Relaxed surfaces of BSe (C2/m)

Miller indices refer to the conventional cell with roughly a = 14.5 Å, b = 3.2 Å, c = 8.6 Å, beta = 109.5°. A slab's termination, or an adsorbate's site, needn't be the most stable one. Unless it was free, the lattice is the bulk crystal's, which may come from another functional.

A (20-1) slab (12 B and 12 Se atoms), relaxed in r2SCAN+rVV10:
24
Lattice="3.2507 0 0 1.6253 9.2903 0 0 0 24.203" pbc="T T F"
Se 3.251 4.224 6.948
Se 1.626 1.312 7.354
Se 1.625 7.146 7.369
B 1.625 3.32 7.884
B 3.251 5.997 8.015
B 3.251 0.811 8.566
B 1.625 8.468 9.023
B 1.625 3.287 9.57
B 3.25 5.956 9.702
Se 3.25 2.139 10.217
Se 3.25 7.964 10.237
Se 1.625 5.056 10.638
Se 1.626 0.744 13.565
Se 3.251 3.661 13.986
Se 1.626 7.126 13.966
B 1.626 9.133 14.501
B 1.625 2.513 14.633
B 3.251 6.622 15.18
B 3.25 4.988 15.637
B 1.625 9.093 16.188
B 1.625 2.479 16.319
Se 1.625 4.488 16.849
Se 3.251 7.944 16.834
Se 3.251 1.576 17.255
